Relaxed structures from a DFT study of Ti(HF)NF adsorbed on N/Ti-terminated TiN(100)

They can include metastable forms and reference structures, such as a clean host or a free molecule. Learned potentials proposed many of the starting structures, and made any amorphous part.

A slab (F2HN49Ti49, net moment 0.8 μB), relaxed in rev-vdW-DF2 with the first 48 atoms held:
101
Lattice="10.7848 0 0 -4.148 9.9552 0 0 0 22.5" pbc="T T F"
N 0.01 0 6
Ti 2.084 0.415 6
N 4.158 0.83 6
Ti 6.232 1.244 6
N 8.306 1.659 6
Ti -0.405 2.074 6
N 1.669 2.489 6
Ti 3.743 2.904 6
N 5.817 3.318 6
Ti 7.891 3.733 6
N -0.82 4.148 6
Ti 1.254 4.563 6
N 3.328 4.978 6
Ti 5.402 5.392 6
N 7.476 5.807 6
Ti -1.234 6.222 6
N 0.84 6.637 6
Ti 2.914 7.052 6
N 4.988 7.466 6
Ti 7.062 7.881 6
N -1.649 8.296 6
Ti 0.425 8.711 6
N 2.499 9.126 6
Ti 4.573 9.54 6
Ti 0.01 0 8.115
N 2.084 0.415 8.115
Ti 4.158 0.83 8.115
N 6.232 1.244 8.115
Ti 8.306 1.659 8.115
N -0.405 2.074 8.115
Ti 1.669 2.489 8.115
N 3.743 2.904 8.115
Ti 5.817 3.318 8.115
N 7.891 3.733 8.115
Ti -0.82 4.148 8.115
N 1.254 4.563 8.115
Ti 3.328 4.978 8.115
N 5.402 5.392 8.115
Ti 7.476 5.807 8.115
N -1.234 6.222 8.115
Ti 0.84 6.637 8.115
N 2.914 7.052 8.115
Ti 4.988 7.466 8.115
N 7.062 7.881 8.115
Ti -1.649 8.296 8.115
N 0.425 8.711 8.115
Ti 2.499 9.126 8.115
N 4.573 9.54 8.115
Ti 2.081 0.411 10.212
N 4.154 0.834 10.239
Ti 6.232 1.255 10.216
N 8.305 1.663 10.238
Ti -0.411 2.074 10.213
N 1.667 2.488 10.24
Ti 3.742 2.944 10.216
N 5.815 3.322 10.25
Ti 7.873 3.749 10.225
N -0.813 4.149 10.243
Ti 1.29 4.572 10.213
Ti -1.25 6.219 10.221
N 0.841 6.636 10.239
Ti 2.935 7.015 10.22
N 4.987 7.468 10.245
Ti 7.054 7.863 10.234
N -1.651 8.296 10.236
Ti 0.425 8.703 10.209
N 2.496 9.12 10.241
Ti 4.572 9.537 10.218
N -4.139 9.954 10.241
N 3.333 4.98 10.271
Ti 5.384 5.394 10.305
N 7.47 5.805 10.259
Ti 0.021 0.013 12.233
Ti 4.141 0.811 12.224
Ti 8.317 1.658 12.23
Ti 1.664 2.476 12.23
Ti -0.817 4.129 12.228
Ti 0.83 6.648 12.228
Ti -1.649 8.311 12.229
Ti 2.476 9.143 12.227
N 3.73 2.872 12.333
Ti 5.826 3.239 12.26
Ti 7.583 5.824 12.322
N 2.885 7.081 12.329
Ti 4.962 7.556 12.276
N 2.083 0.416 12.379
N 6.226 1.242 12.385
N -0.405 2.075 12.38
N 7.899 3.72 12.361
N 1.234 4.556 12.362
N 5.411 5.402 12.423
N -1.212 6.225 12.37
N 7.069 7.9 12.378
N 0.424 8.713 12.374
N 4.566 9.552 12.387
Ti 3.26 4.957 12.636
N 3.625 5.023 14.44
Ti 5.301 5.579 14.38
F 7.501 5.714 14.479
H 6.986 6.415 15.594
F 6.132 6.636 16.09

A slab (F2HN49Ti49, net moment 0.4 μB), relaxed in rev-vdW-DF2 with the first 48 atoms held:
101
Lattice="10.7848 0 0 -4.148 9.9552 0 0 0 22.5" pbc="T T F"
N 0.01 0 6
Ti 2.084 0.415 6
N 4.158 0.83 6
Ti 6.232 1.244 6
N 8.306 1.659 6
Ti -0.405 2.074 6
N 1.669 2.489 6
Ti 3.743 2.904 6
N 5.817 3.318 6
Ti 7.891 3.733 6
N -0.82 4.148 6
Ti 1.254 4.563 6
N 3.328 4.978 6
Ti 5.402 5.392 6
N 7.476 5.807 6
Ti -1.234 6.222 6
N 0.84 6.637 6
Ti 2.914 7.052 6
N 4.988 7.466 6
Ti 7.062 7.881 6
N -1.649 8.296 6
Ti 0.425 8.711 6
N 2.499 9.126 6
Ti 4.573 9.54 6
Ti 0.01 0 8.115
N 2.084 0.415 8.115
Ti 4.158 0.83 8.115
N 6.232 1.244 8.115
Ti 8.306 1.659 8.115
N -0.405 2.074 8.115
Ti 1.669 2.489 8.115
N 3.743 2.904 8.115
Ti 5.817 3.318 8.115
N 7.891 3.733 8.115
Ti -0.82 4.148 8.115
N 1.254 4.563 8.115
Ti 3.328 4.978 8.115
N 5.402 5.392 8.115
Ti 7.476 5.807 8.115
N -1.234 6.222 8.115
Ti 0.84 6.637 8.115
N 2.914 7.052 8.115
Ti 4.988 7.466 8.115
N 7.062 7.881 8.115
Ti -1.649 8.296 8.115
N 0.425 8.711 8.115
Ti 2.499 9.126 8.115
N 4.573 9.54 8.115
N 0.012 0.001 10.24
Ti 2.109 0.433 10.215
Ti 6.199 1.255 10.23
N 8.302 1.657 10.242
Ti -0.395 2.079 10.213
Ti 7.877 3.731 10.225
N -0.821 4.148 10.237
Ti 1.265 4.547 10.215
Ti 5.4 5.377 10.225
N 7.477 5.808 10.236
Ti -1.234 6.216 10.211
N 0.836 6.641 10.237
Ti 2.914 7.049 10.215
N 4.986 7.465 10.238
Ti 7.055 7.879 10.212
N -1.651 8.295 10.238
Ti 0.421 8.745 10.214
N 2.497 9.13 10.242
Ti 4.564 9.539 10.21
N 4.157 0.829 10.277
N 1.676 2.49 10.26
Ti 3.758 2.88 10.328
N 5.821 3.318 10.253
N 3.328 4.969 10.251
Ti 8.326 1.646 12.226
Ti -0.826 4.16 12.23
Ti 3.298 5.058 12.247
Ti 7.481 5.826 12.226
Ti 0.821 6.634 12.223
Ti 4.995 7.475 12.229
Ti -1.667 8.286 12.227
Ti 2.513 9.119 12.233
Ti 6.638 9.938 12.226
N 2.05 0.388 12.324
N 6.262 1.232 12.34
Ti 1.597 2.483 12.283
Ti 5.905 3.346 12.322
N -0.407 2.072 12.386
N 7.913 3.739 12.367
N 1.241 4.576 12.376
N 5.403 5.413 12.366
N -1.237 6.223 12.378
N 2.909 7.058 12.387
N 7.059 7.882 12.381
N 0.425 8.68 12.363
N 4.572 9.541 12.377
Ti 4.157 0.735 12.524
N 3.753 2.914 12.452
N 4.018 1.022 14.421
Ti 3.878 2.728 14.409
F 5.785 3.429 14.495
H 5.152 3.985 15.846
F 4.277 3.92 16.277

A slab (F2HN49Ti49), relaxed in rev-vdW-DF2 with the first 48 atoms held:
101
Lattice="10.7848 0 0 -4.148 9.9552 0 0 0 22.5" pbc="T T F"
N 0.01 0 6
Ti 2.084 0.415 6
N 4.158 0.83 6
Ti 6.232 1.244 6
N 8.306 1.659 6
Ti -0.405 2.074 6
N 1.669 2.489 6
Ti 3.743 2.904 6
N 5.817 3.318 6
Ti 7.891 3.733 6
N -0.82 4.148 6
Ti 1.254 4.563 6
N 3.328 4.978 6
Ti 5.402 5.392 6
N 7.476 5.807 6
Ti -1.234 6.222 6
N 0.84 6.637 6
Ti 2.914 7.052 6
N 4.988 7.466 6
Ti 7.062 7.881 6
N -1.649 8.296 6
Ti 0.425 8.711 6
N 2.499 9.126 6
Ti 4.573 9.54 6
Ti 0.01 0 8.115
N 2.084 0.415 8.115
Ti 4.158 0.83 8.115
N 6.232 1.244 8.115
Ti 8.306 1.659 8.115
N -0.405 2.074 8.115
Ti 1.669 2.489 8.115
N 3.743 2.904 8.115
Ti 5.817 3.318 8.115
N 7.891 3.733 8.115
Ti -0.82 4.148 8.115
N 1.254 4.563 8.115
Ti 3.328 4.978 8.115
N 5.402 5.392 8.115
Ti 7.476 5.807 8.115
N -1.234 6.222 8.115
Ti 0.84 6.637 8.115
N 2.914 7.052 8.115
Ti 4.988 7.466 8.115
N 7.062 7.881 8.115
Ti -1.649 8.296 8.115
N 0.425 8.711 8.115
Ti 2.499 9.126 8.115
N 4.573 9.54 8.115
Ti 2.092 0.371 10.215
N 4.159 0.83 10.243
Ti 6.236 1.24 10.216
N 8.307 1.657 10.237
Ti -0.404 2.068 10.217
N 1.671 2.484 10.243
Ti 3.743 2.908 10.218
N 5.817 3.321 10.244
Ti 7.891 3.752 10.223
N -0.819 4.155 10.245
Ti 1.252 4.574 10.214
N 3.332 4.982 10.244
Ti 5.415 5.417 10.238
N 7.476 5.804 10.223
Ti -1.261 6.259 10.229
N 0.837 6.64 10.245
Ti 2.929 7.058 10.226
Ti 0.386 8.701 10.222
N 2.491 9.123 10.248
Ti 4.583 9.518 10.218
N -4.136 9.947 10.243
N 4.998 7.467 10.273
Ti 7.089 7.863 10.271
N -1.654 8.294 10.256
Ti 0.003 0.04 12.233
Ti 4.161 0.83 12.235
Ti 8.3 1.665 12.225
Ti 1.678 2.504 12.228
Ti 5.808 3.308 12.235
Ti -0.802 4.127 12.233
Ti 3.328 4.978 12.238
Ti 0.833 6.642 12.234
Ti 2.506 9.138 12.236
N 2.088 0.438 12.332
Ti 7.5 5.744 12.298
N -1.206 6.209 12.324
N 4.566 9.562 12.335
N 6.23 1.243 12.378
N -0.399 2.072 12.381
N 3.742 2.903 12.377
N 7.899 3.713 12.368
N 1.254 4.564 12.376
N 5.389 5.376 12.361
N 2.905 7.057 12.379
Ti 4.944 7.468 12.362
N 7.059 7.862 12.396
N 0.428 8.717 12.369
Ti -1.665 8.328 12.713
H 7.544 5.773 14.172
F 5.243 7.777 14.4
N -2.061 8.332 14.491
Ti 7.183 7.447 14.69
F 7.029 6.953 16.408

A slab (F2HN49Ti49, net moment 0.5 μB), relaxed in rev-vdW-DF2 with the first 48 atoms held:
101
Lattice="10.7848 0 0 -4.148 9.9552 0 0 0 22.5" pbc="T T F"
N 0.01 0 6
Ti 2.084 0.415 6
N 4.158 0.83 6
Ti 6.232 1.244 6
N 8.306 1.659 6
Ti -0.405 2.074 6
N 1.669 2.489 6
Ti 3.743 2.904 6
N 5.817 3.318 6
Ti 7.891 3.733 6
N -0.82 4.148 6
Ti 1.254 4.563 6
N 3.328 4.978 6
Ti 5.402 5.392 6
N 7.476 5.807 6
Ti -1.234 6.222 6
N 0.84 6.637 6
Ti 2.914 7.052 6
N 4.988 7.466 6
Ti 7.062 7.881 6
N -1.649 8.296 6
Ti 0.425 8.711 6
N 2.499 9.126 6
Ti 4.573 9.54 6
Ti 0.01 0 8.115
N 2.084 0.415 8.115
Ti 4.158 0.83 8.115
N 6.232 1.244 8.115
Ti 8.306 1.659 8.115
N -0.405 2.074 8.115
Ti 1.669 2.489 8.115
N 3.743 2.904 8.115
Ti 5.817 3.318 8.115
N 7.891 3.733 8.115
Ti -0.82 4.148 8.115
N 1.254 4.563 8.115
Ti 3.328 4.978 8.115
N 5.402 5.392 8.115
Ti 7.476 5.807 8.115
N -1.234 6.222 8.115
Ti 0.84 6.637 8.115
N 2.914 7.052 8.115
Ti 4.988 7.466 8.115
N 7.062 7.881 8.115
Ti -1.649 8.296 8.115
N 0.425 8.711 8.115
Ti 2.499 9.126 8.115
N 4.573 9.54 8.115
N 0.01 -0.001 10.236
Ti 2.084 0.388 10.223
N 4.16 0.825 10.241
Ti 6.235 1.248 10.213
N 8.306 1.657 10.238
Ti -0.409 2.075 10.216
N 1.67 2.49 10.242
Ti 3.744 2.911 10.209
N 5.817 3.317 10.234
Ti 7.897 3.731 10.22
Ti 1.24 4.596 10.216
N 3.326 4.977 10.238
Ti 5.405 5.388 10.214
Ti 2.88 7.039 10.214
N 4.985 7.467 10.242
Ti 7.089 7.883 10.225
Ti 0.411 8.674 10.228
N 2.497 9.125 10.242
Ti 4.579 9.544 10.212
N -0.819 4.153 10.26
N 7.484 5.809 10.25
Ti -1.211 6.24 10.329
N 0.84 6.636 10.278
N -1.648 8.297 10.251
Ti 10.777 0.005 12.227
Ti 4.172 0.847 12.225
Ti 8.293 1.651 12.233
Ti 1.683 2.478 12.225
Ti 5.816 3.302 12.228
Ti 3.344 4.96 12.229
Ti 7.396 5.774 12.246
Ti 4.983 7.478 12.224
Ti 2.502 9.139 12.231
Ti -0.816 4.073 12.285
N 1.278 4.527 12.324
Ti -1.675 8.38 12.323
N 0.441 8.741 12.338
N 2.081 0.435 12.366
N 6.231 1.241 12.38
N -0.407 2.07 12.388
N 3.743 2.9 12.375
N 7.877 3.718 12.376
N 5.398 5.387 12.386
N 2.944 7.057 12.363
N 7.042 7.879 12.364
N 4.572 9.538 12.38
N -1.245 6.227 12.455
Ti 0.935 6.635 12.524
Ti -1.054 6.352 14.411
N 0.651 6.504 14.42
F -1.758 8.266 14.497
H -2.299 7.635 15.836
F -2.24 6.761 16.274
